Relaxed structures from a DFT study of NbH3 adsorbed on Si-terminated NbSi2(10-12)

They can include metastable forms and reference structures, such as a clean host or a free molecule. Learned potentials proposed many of the starting structures, and made any amorphous part.

A slab (H3Nb28Si60), relaxed in rev-vdW-DF2 with the first 45 atoms held:
91
Lattice="14.3393 0 0 -4.658 10.7008 0 0 0 22.5" pbc="T T F"
Si 10.837 1.617 6
Si 6.56 2.243 6.037
Si -0.275 5.184 6
Si 9.787 5.81 6.037
Si 2.952 8.751 6
Si -1.325 9.377 6.037
Si 13.782 0.504 6.487
Si 2.67 4.071 6.487
Si 5.897 7.638 6.487
Nb 8.364 0.541 6.881
Si 4.105 1.081 6.863
Nb 11.592 4.108 6.881
Si 7.332 4.648 6.863
Nb 0.479 7.674 6.881
Si 10.559 8.215 6.863
Nb 0.284 2.986 7.313
Nb 3.511 6.553 7.313
Nb 6.738 10.12 7.313
Nb 1.702 0.082 7.744
Nb 4.929 3.648 7.744
Nb 8.156 7.215 7.744
Si 9.119 3.031 7.763
Si -1.993 6.598 7.763
Si 1.234 10.165 7.763
Si 12.238 1.901 8.138
Si 1.126 5.468 8.138
Si 4.353 9.035 8.138
Si 6.803 2.023 8.588
Si 2.526 2.649 8.626
Si 10.03 5.59 8.588
Si 5.753 6.216 8.626
Si -1.082 9.157 8.588
Si 8.981 9.783 8.626
Si 9.748 0.911 9.076
Si -1.364 4.478 9.076
Si 1.863 8.045 9.076
Nb 4.331 0.947 9.47
Si 0.071 1.487 9.451
Nb 7.558 4.514 9.47
Si 3.298 5.054 9.451
Nb 10.785 8.081 9.47
Si 6.525 8.621 9.451
Nb 10.589 3.393 9.901
Nb -0.523 6.96 9.901
Nb 2.704 10.526 9.901
Nb 11.988 0.495 10.3
Si 5.096 3.449 10.322
Nb 0.897 4.05 10.329
Si 8.316 7.005 10.314
Nb 4.117 7.624 10.305
Si -2.814 10.556 10.297
Si 8.24 2.292 10.723
Si 11.447 5.869 10.699
Si 0.36 9.416 10.719
Si 2.797 2.45 11.13
Si 12.837 3.032 11.156
Si 5.944 6.026 11.249
Si 1.748 6.583 11.184
Si 4.947 10.181 11.155
Si 9.168 9.585 11.269
Si 5.733 1.366 11.566
Si 8.977 4.92 11.665
Si -2.183 8.454 11.704
Nb 0.375 1.386 12.072
Nb 3.562 4.866 12.105
Nb 6.754 8.532 12.057
Si 10.44 1.892 12.221
Si -0.735 5.486 12.165
Si 2.58 9.045 12.225
Nb 3.344 0.181 12.361
Nb 6.656 3.811 12.362
Nb 9.812 7.348 12.387
Nb 0.079 7.953 12.833
Si 12.307 0.299 12.936
Nb 7.903 0.957 12.947
Nb 11.202 4.456 12.853
Si 4.36 7.387 12.941
Si 1.024 3.901 13.005
Si 7.467 6.224 13.179
Si -3.678 9.732 13.227
H 5.051 3.895 13.464
Si 2.718 2.369 13.575
Si 12.949 2.745 13.582
Si 8.962 3.381 13.598
Si 1.754 6.201 13.614
Si -2.193 6.874 13.63
Si 4.976 9.854 13.562
Si 0.839 10.167 13.78
Nb 5.231 1.911 14.003
H 7.079 1.621 14.57
H 5.371 0.382 15.188

A slab (H3Nb28Si60), relaxed in rev-vdW-DF2 with the first 45 atoms held:
91
Lattice="14.3393 0 0 -4.658 10.7008 0 0 0 22.5" pbc="T T F"
Si 10.837 1.617 6
Si 6.56 2.243 6.037
Si -0.275 5.184 6
Si 9.787 5.81 6.037
Si 2.952 8.751 6
Si -1.325 9.377 6.037
Si 13.782 0.504 6.487
Si 2.67 4.071 6.487
Si 5.897 7.638 6.487
Nb 8.364 0.541 6.881
Si 4.105 1.081 6.863
Nb 11.592 4.108 6.881
Si 7.332 4.648 6.863
Nb 0.479 7.674 6.881
Si 10.559 8.215 6.863
Nb 0.284 2.986 7.313
Nb 3.511 6.553 7.313
Nb 6.738 10.12 7.313
Nb 1.702 0.082 7.744
Nb 4.929 3.648 7.744
Nb 8.156 7.215 7.744
Si 9.119 3.031 7.763
Si -1.993 6.598 7.763
Si 1.234 10.165 7.763
Si 12.238 1.901 8.138
Si 1.126 5.468 8.138
Si 4.353 9.035 8.138
Si 6.803 2.023 8.588
Si 2.526 2.649 8.626
Si 10.03 5.59 8.588
Si 5.753 6.216 8.626
Si -1.082 9.157 8.588
Si 8.981 9.783 8.626
Si 9.748 0.911 9.076
Si -1.364 4.478 9.076
Si 1.863 8.045 9.076
Nb 4.331 0.947 9.47
Si 0.071 1.487 9.451
Nb 7.558 4.514 9.47
Si 3.298 5.054 9.451
Nb 10.785 8.081 9.47
Si 6.525 8.621 9.451
Nb 10.589 3.393 9.901
Nb -0.523 6.96 9.901
Nb 2.704 10.526 9.901
Nb 12.001 0.496 10.309
Si 5.073 3.418 10.303
Nb 0.878 4.063 10.306
Si 8.321 7.021 10.32
Nb 4.126 7.617 10.335
Si -2.795 10.559 10.322
Si 8.236 2.277 10.704
Si 11.454 5.856 10.745
Si 0.334 9.436 10.698
Si 6.023 6.01 11.128
Si 12.828 3.064 11.164
Si 1.727 6.602 11.156
Si 9.166 9.583 11.219
Si 4.964 10.169 11.182
Si 2.718 2.446 11.263
Si 8.971 4.908 11.575
Si 5.703 1.322 11.704
Si -2.139 8.456 11.692
Nb 0.294 1.401 12.051
Nb 3.591 4.948 12.07
Nb 6.763 8.443 12.089
Si 2.501 9.047 12.15
Si 10.461 1.893 12.218
Si -0.642 5.438 12.194
Nb 3.368 0.208 12.394
Nb 6.576 3.746 12.371
Nb 9.85 7.368 12.422
Nb 7.961 0.828 12.827
Nb 0.095 8.018 12.848
Si 12.245 0.215 12.945
Si 1.213 3.837 12.945
Nb 11.135 4.476 12.992
Si 4.268 7.444 13.006
Si -3.647 9.84 13.13
Si 4.204 2.602 13.223
H 8.075 7.437 13.274
Si 12.815 2.617 13.564
Si 6.012 5.944 13.555
Si 1.818 6.284 13.576
Si -2.093 6.849 13.602
Si 4.942 9.753 13.609
Si 1.044 10.43 13.62
Si 8.762 3.06 13.702
Nb 8.623 5.566 14.006
H 9.742 7.134 14.332
H 10.305 4.988 14.733

A slab (H3Nb28Si60), relaxed in rev-vdW-DF2 with the first 45 atoms held:
91
Lattice="14.3393 0 0 -4.658 10.7008 0 0 0 22.5" pbc="T T F"
Si 10.837 1.617 6
Si 6.56 2.243 6.037
Si -0.275 5.184 6
Si 9.787 5.81 6.037
Si 2.952 8.751 6
Si -1.325 9.377 6.037
Si 13.782 0.504 6.487
Si 2.67 4.071 6.487
Si 5.897 7.638 6.487
Nb 8.364 0.541 6.881
Si 4.105 1.081 6.863
Nb 11.592 4.108 6.881
Si 7.332 4.648 6.863
Nb 0.479 7.674 6.881
Si 10.559 8.215 6.863
Nb 0.284 2.986 7.313
Nb 3.511 6.553 7.313
Nb 6.738 10.12 7.313
Nb 1.702 0.082 7.744
Nb 4.929 3.648 7.744
Nb 8.156 7.215 7.744
Si 9.119 3.031 7.763
Si -1.993 6.598 7.763
Si 1.234 10.165 7.763
Si 12.238 1.901 8.138
Si 1.126 5.468 8.138
Si 4.353 9.035 8.138
Si 6.803 2.023 8.588
Si 2.526 2.649 8.626
Si 10.03 5.59 8.588
Si 5.753 6.216 8.626
Si -1.082 9.157 8.588
Si 8.981 9.783 8.626
Si 9.748 0.911 9.076
Si -1.364 4.478 9.076
Si 1.863 8.045 9.076
Nb 4.331 0.947 9.47
Si 0.071 1.487 9.451
Nb 7.558 4.514 9.47
Si 3.298 5.054 9.451
Nb 10.785 8.081 9.47
Si 6.525 8.621 9.451
Nb 10.589 3.393 9.901
Nb -0.523 6.96 9.901
Nb 2.704 10.526 9.901
Si 5.088 3.439 10.346
Si 8.289 6.973 10.328
Nb 4.106 7.624 10.318
Si -2.801 10.554 10.313
Nb 12.014 0.5 10.399
Nb 0.879 4.065 10.361
Si 8.205 2.306 10.709
Si 11.419 5.865 10.727
Si 0.325 9.449 10.717
Si 2.818 2.458 11.051
Si 9.241 9.508 11.123
Si 12.864 3.028 11.169
Si 1.721 6.651 11.206
Si 4.968 10.215 11.21
Si 5.919 5.966 11.261
Si 5.716 1.301 11.658
Si 8.944 4.897 11.722
Si -2.166 8.495 11.67
Nb 0.308 1.278 11.998
Nb 6.738 8.465 12.037
Si 10.348 1.898 12.139
Nb 3.464 4.91 12.087
Si -0.746 5.719 12.096
Si 2.565 9.028 12.219
Nb 3.282 0.276 12.446
Nb 6.601 3.753 12.43
Nb 9.781 7.337 12.422
Nb 7.94 0.897 12.873
Nb 11.265 4.446 12.902
Nb 0.061 8.092 12.877
Si 4.393 7.276 12.964
Si 7.381 6.162 13.228
Si 8.13 10.305 13.198
Si 2.142 2.689 13.326
Si -3.723 9.728 13.283
Si 4.48 2.566 13.402
Nb -0.291 3.701 13.489
Si 12.395 1.838 13.571
Si 8.935 3.308 13.618
Si 1.302 5.904 13.582
Si 4.839 9.645 13.567
Si 0.994 10.47 13.604
Si -2.273 7.034 13.657
H -1.85 4.479 14.39
H 0.703 4.835 14.745
H -0.953 2.432 14.845

A slab (H3Nb28Si60), relaxed in rev-vdW-DF2 with the first 45 atoms held:
91
Lattice="14.3393 0 0 -4.658 10.7008 0 0 0 22.5" pbc="T T F"
Si 10.837 1.617 6
Si 6.56 2.243 6.037
Si -0.275 5.184 6
Si 9.787 5.81 6.037
Si 2.952 8.751 6
Si -1.325 9.377 6.037
Si 13.782 0.504 6.487
Si 2.67 4.071 6.487
Si 5.897 7.638 6.487
Nb 8.364 0.541 6.881
Si 4.105 1.081 6.863
Nb 11.592 4.108 6.881
Si 7.332 4.648 6.863
Nb 0.479 7.674 6.881
Si 10.559 8.215 6.863
Nb 0.284 2.986 7.313
Nb 3.511 6.553 7.313
Nb 6.738 10.12 7.313
Nb 1.702 0.082 7.744
Nb 4.929 3.648 7.744
Nb 8.156 7.215 7.744
Si 9.119 3.031 7.763
Si -1.993 6.598 7.763
Si 1.234 10.165 7.763
Si 12.238 1.901 8.138
Si 1.126 5.468 8.138
Si 4.353 9.035 8.138
Si 6.803 2.023 8.588
Si 2.526 2.649 8.626
Si 10.03 5.59 8.588
Si 5.753 6.216 8.626
Si -1.082 9.157 8.588
Si 8.981 9.783 8.626
Si 9.748 0.911 9.076
Si -1.364 4.478 9.076
Si 1.863 8.045 9.076
Nb 4.331 0.947 9.47
Si 0.071 1.487 9.451
Nb 7.558 4.514 9.47
Si 3.298 5.054 9.451
Nb 10.785 8.081 9.47
Si 6.525 8.621 9.451
Nb 10.589 3.393 9.901
Nb -0.523 6.96 9.901
Nb 2.704 10.526 9.901
Nb 12.013 0.475 10.313
Si 5.067 3.413 10.316
Nb 0.884 4.06 10.324
Si 8.317 7.006 10.322
Si -2.799 10.546 10.315
Nb 4.131 7.67 10.446
Si 8.201 2.291 10.746
Si 11.44 5.889 10.726
Si 0.298 9.442 10.704
Si 12.848 3.05 11.135
Si 6.037 5.981 11.116
Si 2.731 2.421 11.23
Si 1.737 6.654 11.216
Si 9.199 9.556 11.234
Si 4.981 10.257 11.184
Si 5.717 1.324 11.732
Si 8.969 4.886 11.672
Si -2.196 8.462 11.717
Nb 0.329 1.364 12.015
Si 10.399 1.838 12.018
Nb 6.797 8.511 12.022
Nb 3.514 4.922 12.06
Si 2.41 9.05 12.116
Si -0.663 5.481 12.218
Nb 3.354 0.202 12.402
Nb 6.541 3.8 12.418
Nb 9.798 7.335 12.417
Nb 11.204 4.377 12.897
Nb 0.046 8.033 12.881
Si 12.277 0.34 12.98
Nb 8.036 0.892 12.962
Si 1.102 3.835 12.96
Si 4.167 2.619 13.211
Si 7.409 6.225 13.245
Si 4.922 6.828 13.156
Si -3.729 9.772 13.22
Si 4.524 9.16 13.296
Si 13.1 2.634 13.618
Si 8.704 3.379 13.643
Si 1.649 6.177 13.607
Si -2.217 6.854 13.605
Si 1.009 10.447 13.636
H 9.263 0.801 14.497
Nb 10.766 2.111 14.482
H 11.141 3.952 14.819
H 12.674 2.278 15.205

A slab (H3Nb28Si60), relaxed in rev-vdW-DF2 with the first 45 atoms held:
91
Lattice="14.3393 0 0 -4.658 10.7008 0 0 0 22.5" pbc="T T F"
Si 10.837 1.617 6
Si 6.56 2.243 6.037
Si -0.275 5.184 6
Si 9.787 5.81 6.037
Si 2.952 8.751 6
Si -1.325 9.377 6.037
Si 13.782 0.504 6.487
Si 2.67 4.071 6.487
Si 5.897 7.638 6.487
Nb 8.364 0.541 6.881
Si 4.105 1.081 6.863
Nb 11.592 4.108 6.881
Si 7.332 4.648 6.863
Nb 0.479 7.674 6.881
Si 10.559 8.215 6.863
Nb 0.284 2.986 7.313
Nb 3.511 6.553 7.313
Nb 6.738 10.12 7.313
Nb 1.702 0.082 7.744
Nb 4.929 3.648 7.744
Nb 8.156 7.215 7.744
Si 9.119 3.031 7.763
Si -1.993 6.598 7.763
Si 1.234 10.165 7.763
Si 12.238 1.901 8.138
Si 1.126 5.468 8.138
Si 4.353 9.035 8.138
Si 6.803 2.023 8.588
Si 2.526 2.649 8.626
Si 10.03 5.59 8.588
Si 5.753 6.216 8.626
Si -1.082 9.157 8.588
Si 8.981 9.783 8.626
Si 9.748 0.911 9.076
Si -1.364 4.478 9.076
Si 1.863 8.045 9.076
Nb 4.331 0.947 9.47
Si 0.071 1.487 9.451
Nb 7.558 4.514 9.47
Si 3.298 5.054 9.451
Nb 10.785 8.081 9.47
Si 6.525 8.621 9.451
Nb 10.589 3.393 9.901
Nb -0.523 6.96 9.901
Nb 2.704 10.526 9.901
Nb 12.006 0.476 10.282
Si 5.079 3.421 10.319
Nb 0.891 4.07 10.325
Si 8.326 6.99 10.31
Nb 4.126 7.651 10.338
Si -2.803 10.56 10.326
Si 8.211 2.304 10.723
Si 11.453 5.88 10.728
Si 0.339 9.436 10.717
Si 2.722 2.431 11.248
Si 12.842 3.074 11.18
Si 1.729 6.649 11.189
Si 9.191 9.556 11.223
Si 4.941 10.181 11.156
Si 5.944 5.996 11.256
Si 5.729 1.327 11.709
Si 8.964 4.9 11.68
Si -2.184 8.461 11.718
Si 10.422 1.858 11.983
Nb 3.544 4.957 12.047
Nb 6.786 8.505 12.016
Nb 0.276 1.384 12.076
Si -0.653 5.472 12.218
Si 2.58 9.029 12.259
Nb 3.369 0.21 12.405
Nb 6.591 3.775 12.414
Nb 9.807 7.341 12.405
Si 12.243 0.273 12.888
Nb 8.054 0.931 12.938
Nb 11.194 4.425 12.873
Nb 0.068 8.028 12.873
Si 1.201 3.808 12.957
Si 4.384 7.45 12.978
Si 4.183 2.644 13.207
Si 7.44 6.202 13.184
Si -3.719 9.78 13.203
Si 1.7 6.193 13.593
Si -2.207 6.854 13.608
Si 5.357 9.91 13.646
Si 1.034 10.431 13.586
Si 12.878 2.662 13.714
Si 8.826 3.483 13.694
Nb 10.452 1.613 14.493
H 8.612 1.142 14.79
H 12.319 1.853 15.12
H 5.797 10.359 15.188

A slab (H3Nb28Si60), relaxed in rev-vdW-DF2 with the first 45 atoms held:
91
Lattice="14.3393 0 0 -4.658 10.7008 0 0 0 22.5" pbc="T T F"
Si 10.837 1.617 6
Si 6.56 2.243 6.037
Si -0.275 5.184 6
Si 9.787 5.81 6.037
Si 2.952 8.751 6
Si -1.325 9.377 6.037
Si 13.782 0.504 6.487
Si 2.67 4.071 6.487
Si 5.897 7.638 6.487
Nb 8.364 0.541 6.881
Si 4.105 1.081 6.863
Nb 11.592 4.108 6.881
Si 7.332 4.648 6.863
Nb 0.479 7.674 6.881
Si 10.559 8.215 6.863
Nb 0.284 2.986 7.313
Nb 3.511 6.553 7.313
Nb 6.738 10.12 7.313
Nb 1.702 0.082 7.744
Nb 4.929 3.648 7.744
Nb 8.156 7.215 7.744
Si 9.119 3.031 7.763
Si -1.993 6.598 7.763
Si 1.234 10.165 7.763
Si 12.238 1.901 8.138
Si 1.126 5.468 8.138
Si 4.353 9.035 8.138
Si 6.803 2.023 8.588
Si 2.526 2.649 8.626
Si 10.03 5.59 8.588
Si 5.753 6.216 8.626
Si -1.082 9.157 8.588
Si 8.981 9.783 8.626
Si 9.748 0.911 9.076
Si -1.364 4.478 9.076
Si 1.863 8.045 9.076
Nb 4.331 0.947 9.47
Si 0.071 1.487 9.451
Nb 7.558 4.514 9.47
Si 3.298 5.054 9.451
Nb 10.785 8.081 9.47
Si 6.525 8.621 9.451
Nb 10.589 3.393 9.901
Nb -0.523 6.96 9.901
Nb 2.704 10.526 9.901
Nb 12.001 0.497 10.309
Si 5.072 3.419 10.303
Nb 0.879 4.063 10.306
Si 8.322 7.02 10.32
Nb 4.126 7.617 10.335
Si -2.795 10.559 10.322
Si 8.235 2.277 10.704
Si 11.453 5.856 10.745
Si 0.334 9.436 10.698
Si 6.024 6.011 11.129
Si 12.827 3.064 11.163
Si 1.728 6.603 11.156
Si 9.166 9.584 11.22
Si 4.965 10.169 11.182
Si 2.717 2.446 11.264
Si 8.97 4.907 11.575
Si 5.703 1.321 11.704
Si -2.139 8.456 11.692
Nb 0.294 1.403 12.051
Nb 3.592 4.949 12.071
Nb 6.765 8.443 12.09
Si 10.46 1.895 12.218
Si -0.642 5.437 12.194
Si 2.502 9.047 12.15
Nb 3.368 0.209 12.394
Nb 6.575 3.746 12.371
Nb 9.85 7.369 12.422
Nb 7.961 0.828 12.827
Nb 0.095 8.018 12.848
Si 12.244 0.22 12.944
Si 1.214 3.841 12.944
Nb 11.134 4.476 12.991
Si 4.269 7.448 13.005
Si -3.646 9.84 13.129
Si 4.206 2.603 13.223
H 8.081 7.452 13.282
Si 12.822 2.625 13.565
Si 6.008 5.943 13.555
Si 1.819 6.285 13.577
Si -2.093 6.848 13.602
Si 4.946 9.757 13.609
Si 1.045 10.43 13.62
Si 8.76 3.061 13.705
Nb 8.619 5.569 14.003
H 9.747 7.13 14.33
H 10.301 4.99 14.731
